Relaxed structures from a DFT study of the bcc W(001) / 8.3 C atoms per nm² / bcc W(001) junction

They can include metastable forms and reference structures, such as a clean host or a free molecule. Learned potentials proposed many of the starting structures, and made any amorphous part.

The stack (C5W84), relaxed in r2SCAN under constraints:
89
Lattice="7.0861 0 0 2.8344 8.5033 0 0 0 35" pbc="T T F"
W 4.96 0.709 6.5
W 0.709 2.126 6.5
W 3.543 3.543 6.5
W 6.377 4.96 6.5
W 2.126 6.377 6.5
W 4.96 7.795 6.5
W 0 0 8.084
W 2.834 1.417 8.084
W 5.669 2.834 8.084
W 1.417 4.252 8.084
W 4.252 5.669 8.084
W 7.086 7.086 8.084
W 4.96 0.709 9.669
W 0.709 2.126 9.669
W 3.543 3.543 9.669
W 6.377 4.96 9.669
W 2.126 6.377 9.669
W 4.96 7.795 9.669
W 7.085 0.001 11.237
W 7.089 7.085 11.234
W 2.824 1.405 11.251
W 5.691 2.828 11.259
W 8.481 4.258 11.265
W 4.262 5.681 11.253
W 3.541 3.543 12.649
W 4.963 7.794 12.813
W 4.949 0.735 12.856
W 7.796 2.152 12.889
W 6.371 4.938 12.883
W 2.135 6.35 12.858
W 0.014 0 14.266
W 7.078 7.076 14.269
W 2.851 1.474 14.522
W 4.234 5.617 14.541
W 5.63 2.867 14.56
C 3.544 3.544 14.649
W 1.446 4.235 14.618
W 4.965 7.799 15.983
W 5.012 0.644 16.235
W 0.7 2.062 16.243
W 6.42 5.03 16.251
W 9.164 6.449 16.299
C 7.11 7.105 16.296
C 9.903 8.486 16.288
W 3.465 3.592 16.632
W 5.698 2.842 17.681
C 4.966 7.795 18.024
W 2.793 1.377 18.098
W 8.464 4.269 18.059
W 4.253 5.734 18.103
W 7.013 7.112 18.326
W 2.925 8.454 18.316
W 4.969 0.768 19.746
W 7.755 2.171 19.737
C 5.649 2.846 19.656
W 3.559 3.53 19.744
W 6.338 4.922 19.76
W 9.193 6.358 19.763
W 4.954 7.813 20.062
W 2.826 1.456 21.423
W 8.491 4.258 21.381
W 4.23 5.652 21.425
W 7.098 7.084 21.446
W 7.055 0.017 21.46
W 5.653 2.851 21.648
W 4.938 0.701 23.029
W 0.718 2.134 23.019
W 3.507 3.564 23.03
W 6.375 4.99 23.028
W 9.2 6.382 23.002
W 4.947 7.802 23.052
W 7.074 0.01 24.613
W 2.822 1.427 24.613
W 5.656 2.845 24.613
W 8.491 4.262 24.613
W 4.239 5.679 24.613
W 7.074 7.096 24.613
W 4.948 0.719 26.198
W 7.782 2.136 26.198
W 3.53 3.553 26.198
W 6.365 4.971 26.198
W 9.199 6.388 26.198
W 4.948 7.805 26.198
W 7.074 0.01 27.782
W 2.822 1.427 27.782
W 5.656 2.845 27.782
W 8.491 4.262 27.782
W 4.239 5.679 27.782
W 7.074 7.096 27.782

The stack (C5W83), relaxed in r2SCAN under constraints:
88
Lattice="7.0861 0 0 2.8344 8.5033 0 0 0 35" pbc="T T F"
W 4.96 0.709 6.5
W 0.709 2.126 6.5
W 3.543 3.543 6.5
W 6.377 4.96 6.5
W 2.126 6.377 6.5
W 4.96 7.795 6.5
W 0 0 8.084
W 2.834 1.417 8.084
W 5.669 2.834 8.084
W 1.417 4.252 8.084
W 4.252 5.669 8.084
W 7.086 7.086 8.084
W 4.96 0.709 9.669
W 0.709 2.126 9.669
W 3.543 3.543 9.669
W 6.377 4.96 9.669
W 2.126 6.377 9.669
W 4.96 7.795 9.669
W 7.084 0.004 11.211
W 2.83 1.433 11.249
W 7.091 7.077 11.215
W 5.665 2.845 11.263
W 1.419 4.248 11.266
W 4.257 5.654 11.263
W 4.95 0.743 12.822
W 7.795 2.159 12.819
W 2.144 6.329 12.835
W 4.961 7.787 12.775
W 3.541 3.545 12.889
W 6.369 4.935 12.868
W 7.095 7.092 14.212
W 9.909 8.481 14.188
W 2.85 1.425 14.422
W 5.648 2.861 14.517
W 1.433 4.255 14.536
W 4.245 5.64 14.528
W 7.764 2.04 15.914
W 4.971 7.786 15.93
C 7.009 0.002 16.193
W 6.409 5.037 16.159
W 9.183 6.45 16.2
C 7.11 7.181 16.214
W 4.914 0.753 16.335
W 3.555 3.462 16.265
C 4.076 2.036 17.86
C 0.929 2.16 17.883
W 5.954 2.964 17.87
W 1.438 4.258 17.882
W 4.27 5.685 17.91
C 4.965 7.754 17.928
W 0.228 0.136 18.167
W 6.976 7.089 18.212
W 3.55 3.438 19.412
W 4.914 0.794 19.496
W 6.377 4.954 19.634
W 2.149 6.388 19.576
W 0.74 2.169 19.872
W 4.975 7.803 19.928
W 5.659 2.859 21.212
W 1.457 4.294 21.221
W 4.255 5.636 21.213
W 7.062 0.007 21.282
W 2.879 1.452 21.29
W 7.138 7.088 21.272
W 4.979 0.724 22.819
W 3.557 3.559 22.82
W 6.393 4.965 22.816
W 2.146 6.383 22.822
W 0.716 2.144 22.865
W 4.977 7.793 22.878
W 0.018 0.011 24.412
W 2.853 1.428 24.412
W 5.687 2.846 24.412
W 1.436 4.263 24.412
W 4.27 5.68 24.412
W 7.104 7.097 24.412
W 4.979 0.72 25.996
W 0.727 2.137 25.996
W 3.561 3.554 25.996
W 6.396 4.971 25.996
W 2.144 6.389 25.996
W 4.979 7.806 25.996
W 0.018 0.011 27.581
W 2.853 1.428 27.581
W 5.687 2.846 27.581
W 1.436 4.263 27.581
W 4.27 5.68 27.581
W 7.104 7.097 27.581

One of the parted halves (C3W42), relaxed in r2SCAN with the first 18 atoms held:
45
Lattice="7.0861 0 0 2.8344 8.5033 0 0 0 35" pbc="T T F"
W 4.96 0.709 6.5
W 0.709 2.126 6.5
W 3.543 3.543 6.5
W 6.377 4.96 6.5
W 2.126 6.377 6.5
W 4.96 7.795 6.5
W 0 0 8.084
W 2.834 1.417 8.084
W 5.669 2.834 8.084
W 1.417 4.252 8.084
W 4.252 5.669 8.084
W 7.086 7.086 8.084
W 4.96 0.709 9.669
W 0.709 2.126 9.669
W 3.543 3.543 9.669
W 6.377 4.96 9.669
W 2.126 6.377 9.669
W 4.96 7.795 9.669
W 0.002 0.005 11.238
W 1.421 4.246 11.242
W 7.082 7.088 11.246
W 2.836 1.421 11.267
W 5.669 2.835 11.266
W 4.258 5.666 11.26
W 4.952 0.738 12.823
W 7.788 2.13 12.832
W 3.559 3.535 12.823
W 6.348 4.943 12.818
W 2.15 6.367 12.807
W 4.964 7.8 12.822
W 1.42 4.256 14.311
W 7.103 7.08 14.316
W 2.84 8.493 14.311
W 2.823 1.424 14.494
W 5.667 2.831 14.509
W 4.249 5.674 14.477
W 3.366 3.64 15.926
W 5.074 0.52 15.964
W 7.755 2.087 15.983
W 6.581 5.041 15.979
W 9.124 6.445 16.04
W 4.955 7.785 15.983
C 1.416 4.209 16.5
C 6.988 7.113 16.496
C 2.914 8.493 16.489

One of the parted halves (C2W36), relaxed in r2SCAN with the first 18 atoms held:
38
Lattice="7.0861 0 0 2.8344 8.5033 0 0 0 35" pbc="T T F"
W 4.96 0.709 6.5
W 0.709 2.126 6.5
W 3.543 3.543 6.5
W 6.377 4.96 6.5
W 2.126 6.377 6.5
W 4.96 7.795 6.5
W 0 0 8.084
W 2.834 1.417 8.084
W 5.669 2.834 8.084
W 1.417 4.252 8.084
W 4.252 5.669 8.084
W 7.086 7.086 8.084
W 4.96 0.709 9.669
W 0.709 2.126 9.669
W 3.543 3.543 9.669
W 6.377 4.96 9.669
W 2.126 6.377 9.669
W 4.96 7.795 9.669
W 0 0 11.233
W 2.855 1.41 11.23
W 5.649 2.841 11.23
W 1.417 4.252 11.233
W 4.272 5.662 11.23
W 7.066 7.093 11.23
W 0.709 2.126 12.717
W 2.126 6.377 12.717
W 4.971 0.704 12.895
W 3.532 3.547 12.895
W 6.388 4.956 12.895
W 4.949 7.799 12.895
W 2.632 1.482 14.331
W 5.871 2.769 14.331
W 4.05 5.733 14.331
W 7.288 7.021 14.331
W 0 0 14.412
W 1.417 4.252 14.412
C 0.709 2.126 14.931
C 2.126 6.377 14.932

One of the parted halves (C3W48), relaxed in r2SCAN with the first 18 atoms held:
51
Lattice="7.0861 0 0 2.8344 8.5033 0 0 0 35" pbc="T T F"
W 7.091 0.08 24.566
W 2.84 1.497 24.566
W 5.674 2.914 24.566
W 8.509 4.331 24.566
W 4.257 5.748 24.566
W 7.091 7.166 24.566
W 4.966 0.788 26.151
W 7.8 2.205 26.151
W 3.548 3.623 26.151
W 6.383 5.04 26.151
W 9.217 6.457 26.151
W 4.966 7.874 26.151
W 7.091 0.08 27.735
W 2.84 1.497 27.735
W 5.674 2.914 27.735
W 8.509 4.331 27.735
W 4.257 5.748 27.735
W 7.091 7.166 27.735
C 2.836 1.458 16.149
C 8.41 4.36 16.152
C 4.335 5.743 16.158
W 3.458 3.697 16.604
W 4.778 0.886 16.717
W 0.915 2.287 16.668
W 6.375 5.029 16.662
W 2.229 6.266 16.682
W 4.917 7.83 16.66
W 7.086 0.077 18.138
W 5.671 2.918 18.171
W 7.079 7.172 18.157
W 2.84 1.501 18.339
W 8.524 4.325 18.336
W 4.26 5.738 18.337
W 4.98 0.778 19.827
W 7.767 2.187 19.834
W 3.571 3.611 19.842
W 6.383 5.046 19.828
W 9.207 6.487 19.827
W 4.955 7.878 19.818
W 7.088 0.081 21.388
W 2.843 1.491 21.412
W 5.678 2.91 21.393
W 8.504 4.333 21.41
W 4.258 5.752 21.418
W 7.091 7.169 21.387
W 4.966 0.788 22.99
W 7.799 2.205 22.987
W 3.547 3.623 22.98
W 6.382 5.04 22.988
W 9.214 6.459 22.986
W 4.966 7.873 22.979

One of the parted halves (C2W42), relaxed in r2SCAN with the first 18 atoms held:
44
Lattice="7.0861 0 0 2.8344 8.5033 0 0 0 35" pbc="T T F"
W 4.96 0.709 6.5
W 0.709 2.126 6.5
W 3.543 3.543 6.5
W 6.377 4.96 6.5
W 2.126 6.377 6.5
W 4.96 7.795 6.5
W 0 0 8.084
W 2.834 1.417 8.084
W 5.669 2.834 8.084
W 1.417 4.252 8.084
W 4.252 5.669 8.084
W 7.086 7.086 8.084
W 4.96 0.709 9.669
W 0.709 2.126 9.669
W 3.543 3.543 9.669
W 6.377 4.96 9.669
W 2.126 6.377 9.669
W 4.96 7.795 9.669
W 0.001 0.003 11.236
W 7.087 7.083 11.236
W 2.831 1.427 11.261
W 5.668 2.839 11.264
W 1.419 4.248 11.264
W 4.257 5.66 11.261
W 4.947 0.747 12.807
W 7.798 2.149 12.82
W 3.544 3.544 12.815
W 6.376 4.939 12.82
W 2.141 6.34 12.807
W 4.961 7.795 12.813
W 7.098 7.095 14.292
W 9.911 8.496 14.292
W 2.83 1.42 14.483
W 5.656 2.845 14.487
W 1.433 4.242 14.488
W 4.259 5.668 14.482
W 7.679 1.935 15.909
W 3.546 3.544 15.85
W 6.495 5.153 15.909
W 5.001 0.528 15.962
W 9.175 6.558 15.961
W 4.961 7.796 15.971
C 7.018 7.113 16.499
C 2.904 8.477 16.499

One of the parted halves (C3W42), relaxed in r2SCAN with the first 18 atoms held:
45
Lattice="7.0861 0 0 2.8344 8.5033 0 0 0 35" pbc="T T F"
W 7.091 0.08 24.566
W 2.84 1.497 24.566
W 5.674 2.914 24.566
W 8.509 4.331 24.566
W 4.257 5.748 24.566
W 7.091 7.166 24.566
W 4.966 0.788 26.151
W 7.8 2.205 26.151
W 3.548 3.623 26.151
W 6.383 5.04 26.151
W 9.217 6.457 26.151
W 4.966 7.874 26.151
W 7.091 0.08 27.735
W 2.84 1.497 27.735
W 5.674 2.914 27.735
W 8.509 4.331 27.735
W 4.257 5.748 27.735
W 7.091 7.166 27.735
C 4.869 0.815 17.74
C 0.794 2.197 17.748
C 9.218 6.414 17.737
W 7.007 0.143 18.198
W 2.832 1.488 18.252
W 5.789 2.722 18.27
W 8.471 4.294 18.253
W 4.082 5.844 18.31
W 7.296 7.248 18.257
W 3.538 3.628 19.742
W 6.382 5.036 19.726
W 4.964 7.88 19.757
W 4.983 0.781 19.92
W 7.807 2.195 19.925
W 9.221 6.46 19.926
W 0.03 0.069 21.428
W 2.845 1.501 21.414
W 5.667 2.944 21.412
W 8.502 4.334 21.404
W 4.274 5.74 21.413
W 7.062 7.148 21.418
W 4.962 0.79 22.989
W 7.803 2.21 22.997
W 3.55 3.626 22.969
W 6.383 5.04 22.97
W 9.221 6.451 22.994
W 4.972 7.871 22.976

One of the parted halves (C3W42), relaxed in r2SCAN with the first 18 atoms held:
45
Lattice="7.0861 0 0 2.8344 8.5033 0 0 0 35" pbc="T T F"
W 4.96 0.709 6.5
W 0.709 2.126 6.5
W 3.543 3.543 6.5
W 6.377 4.96 6.5
W 2.126 6.377 6.5
W 4.96 7.795 6.5
W 0 0 8.084
W 2.834 1.417 8.084
W 5.669 2.834 8.084
W 1.417 4.252 8.084
W 4.252 5.669 8.084
W 7.086 7.086 8.084
W 4.96 0.709 9.669
W 0.709 2.126 9.669
W 3.543 3.543 9.669
W 6.377 4.96 9.669
W 2.126 6.377 9.669
W 4.96 7.795 9.669
W 7.083 0.002 11.246
W 2.837 1.422 11.238
W 4.256 5.663 11.241
W 5.671 2.838 11.267
W 1.417 4.252 11.265
W 7.093 7.083 11.26
W 4.965 0.713 12.821
W 7.787 2.155 12.823
W 3.536 3.547 12.832
W 6.395 4.952 12.822
W 9.182 6.36 12.817
W 4.985 7.784 12.807
W 2.841 1.407 14.311
W 4.255 5.672 14.31
W 2.852 8.497 14.315
W 5.658 2.84 14.494
W 1.417 4.248 14.51
W 7.084 7.091 14.478
W 6.202 5.056 15.926
W 4.955 0.698 15.983
W 0.823 1.936 15.964
W 3.505 3.503 15.983
W 2.33 6.458 15.978
W 4.875 7.861 16.038
C 6.989 0.027 16.495
C 2.916 1.407 16.488
C 4.252 5.624 16.498

One of the parted halves (C2W42), relaxed in r2SCAN with the first 18 atoms held:
44
Lattice="7.0861 0 0 2.8344 8.5033 0 0 0 35" pbc="T T F"
W 7.091 0.08 24.566
W 2.84 1.497 24.566
W 5.674 2.914 24.566
W 8.509 4.331 24.566
W 4.257 5.748 24.566
W 7.091 7.166 24.566
W 4.966 0.788 26.151
W 7.8 2.205 26.151
W 3.548 3.623 26.151
W 6.383 5.04 26.151
W 9.217 6.457 26.151
W 4.966 7.874 26.151
W 7.091 0.08 27.735
W 2.84 1.497 27.735
W 5.674 2.914 27.735
W 8.509 4.331 27.735
W 4.257 5.748 27.735
W 7.091 7.166 27.735
C 7.8 2.206 17.726
C 9.217 6.458 17.726
W 7.092 0.08 18.261
W 2.64 1.562 18.32
W 5.874 2.849 18.32
W 8.509 4.332 18.261
W 4.058 5.814 18.32
W 7.291 7.102 18.32
W 4.977 0.785 19.756
W 3.538 3.627 19.756
W 6.394 5.037 19.756
W 4.955 7.878 19.756
W 7.8 2.206 19.938
W 9.217 6.458 19.938
W 7.092 0.08 21.42
W 2.86 1.49 21.42
W 5.654 2.922 21.42
W 8.509 4.331 21.419
W 4.277 5.742 21.42
W 7.071 7.173 21.42
W 4.962 0.789 22.974
W 7.8 2.206 22.997
W 3.552 3.622 22.974
W 6.379 5.041 22.974
W 9.217 6.457 22.997
W 4.969 7.874 22.974

One of the parted halves (C2W42), relaxed in r2SCAN with the first 18 atoms held:
44
Lattice="7.0861 0 0 2.8344 8.5033 0 0 0 35" pbc="T T F"
W 4.96 0.709 6.5
W 0.709 2.126 6.5
W 3.543 3.543 6.5
W 6.377 4.96 6.5
W 2.126 6.377 6.5
W 4.96 7.795 6.5
W 0 0 8.084
W 2.834 1.417 8.084
W 5.669 2.834 8.084
W 1.417 4.252 8.084
W 4.252 5.669 8.084
W 7.086 7.086 8.084
W 4.96 0.709 9.669
W 0.709 2.126 9.669
W 3.543 3.543 9.669
W 6.377 4.96 9.669
W 2.126 6.377 9.669
W 4.96 7.795 9.669
W 5.669 2.834 11.238
W 7.086 7.086 11.238
W 2.831 1.418 11.261
W 1.421 4.251 11.261
W 4.248 5.67 11.261
W 2.838 8.502 11.261
W 4.96 0.709 12.816
W 0.729 2.119 12.815
W 3.523 3.55 12.815
W 6.378 4.96 12.815
W 2.146 6.371 12.815
W 4.94 7.802 12.815
W 5.669 2.835 14.297
W 7.086 7.086 14.297
W 7.075 0.004 14.479
W 2.845 1.414 14.479
W 8.493 4.255 14.479
W 4.263 5.665 14.478
W 7.595 2.191 15.915
W 3.743 3.479 15.915
W 9.012 6.442 15.915
W 5.16 7.728 15.915
W 4.96 0.709 15.974
W 6.377 4.959 15.974
C 5.669 2.835 16.509
C 7.085 7.085 16.509

One of the parted halves (C3W42), relaxed in r2SCAN with the first 18 atoms held:
45
Lattice="7.0861 0 0 2.8344 8.5033 0 0 0 35" pbc="T T F"
W 7.091 0.08 24.566
W 2.84 1.497 24.566
W 5.674 2.914 24.566
W 8.509 4.331 24.566
W 4.257 5.748 24.566
W 7.091 7.166 24.566
W 4.966 0.788 26.151
W 7.8 2.205 26.151
W 3.548 3.623 26.151
W 6.383 5.04 26.151
W 9.217 6.457 26.151
W 4.966 7.874 26.151
W 7.091 0.08 27.735
W 2.84 1.497 27.735
W 5.674 2.914 27.735
W 8.509 4.331 27.735
W 4.257 5.748 27.735
W 7.091 7.166 27.735
C 5.048 0.778 17.747
C 6.383 4.996 17.737
C 4.869 7.901 17.74
W 7.006 7.231 18.197
W 7.086 0.069 18.252
W 2.955 1.307 18.271
W 5.637 2.874 18.253
W 8.333 4.428 18.31
W 4.461 5.829 18.257
W 7.79 2.211 19.741
W 3.548 3.618 19.726
W 9.215 6.462 19.758
W 4.972 0.778 19.925
W 6.386 5.043 19.925
W 4.983 7.868 19.92
W 7.096 0.084 21.414
W 2.832 1.526 21.412
W 5.668 2.917 21.404
W 8.526 4.322 21.413
W 4.227 5.731 21.418
W 7.116 7.154 21.428
W 4.968 0.793 22.997
W 7.802 2.209 22.969
W 3.549 3.623 22.97
W 6.387 5.034 22.994
W 9.224 6.453 22.976
W 4.962 7.876 22.989

One of the parted halves (C4W42), relaxed in r2SCAN with the first 18 atoms held:
46
Lattice="7.0861 0 0 2.8344 8.5033 0 0 0 35" pbc="T T F"
W 4.96 0.709 6.5
W 0.709 2.126 6.5
W 3.543 3.543 6.5
W 6.377 4.96 6.5
W 2.126 6.377 6.5
W 4.96 7.795 6.5
W 0 0 8.084
W 2.834 1.417 8.084
W 5.669 2.834 8.084
W 1.417 4.252 8.084
W 4.252 5.669 8.084
W 7.086 7.086 8.084
W 4.96 0.709 9.669
W 0.709 2.126 9.669
W 3.543 3.543 9.669
W 6.377 4.96 9.669
W 2.126 6.377 9.669
W 4.96 7.795 9.669
W 2.831 1.422 11.244
W 5.669 2.845 11.244
W 7.087 7.076 11.244
W 2.838 8.499 11.244
W 1.42 4.254 11.266
W 4.25 5.666 11.266
W 4.961 0.708 12.809
W 0.725 2.155 12.827
W 3.542 3.571 12.832
W 6.378 4.961 12.839
W 2.128 6.35 12.832
W 4.944 7.767 12.827
W 0.002 0.007 14.33
W 2.833 1.411 14.33
W 5.675 2.82 14.333
W 7.081 7.101 14.333
W 1.421 4.248 14.499
W 4.249 5.672 14.499
W 3.636 3.338 15.993
W 6.377 4.956 15.989
W 9.116 6.586 15.995
W 4.962 0.713 16.116
W 7.709 1.995 16.067
W 5.052 7.923 16.067
C 2.814 1.454 16.495
C 5.741 2.887 16.507
C 7.014 7.033 16.506
C 2.857 8.468 16.496

One of the parted halves (CW42), relaxed in r2SCAN with the first 18 atoms held:
43
Lattice="7.0861 0 0 2.8344 8.5033 0 0 0 35" pbc="T T F"
W 7.091 0.08 24.566
W 2.84 1.497 24.566
W 5.674 2.914 24.566
W 8.509 4.331 24.566
W 4.257 5.748 24.566
W 7.091 7.166 24.566
W 4.966 0.788 26.151
W 7.8 2.205 26.151
W 3.548 3.623 26.151
W 6.383 5.04 26.151
W 9.217 6.457 26.151
W 4.966 7.874 26.151
W 7.091 0.08 27.735
W 2.84 1.497 27.735
W 5.674 2.914 27.735
W 8.509 4.331 27.735
W 4.257 5.748 27.735
W 7.091 7.166 27.735
C 3.549 3.622 17.738
W 2.886 1.646 18.331
W 5.519 2.974 18.343
W 1.578 4.272 18.344
W 4.211 5.601 18.331
W 0.21 0.099 18.357
W 6.887 7.148 18.358
W 4.968 0.771 19.743
W 9.214 6.475 19.742
W 7.805 2.203 19.789
W 6.378 5.043 19.788
W 4.965 7.875 19.824
W 3.549 3.623 19.961
W 7.085 0.082 21.417
W 2.839 1.481 21.428
W 5.695 2.899 21.425
W 8.487 4.348 21.425
W 4.258 5.765 21.428
W 7.098 7.164 21.417
W 4.971 0.782 22.972
W 7.8 2.203 22.984
W 3.548 3.623 22.998
W 6.383 5.043 22.984
W 9.212 6.463 22.972
W 4.966 7.875 22.983
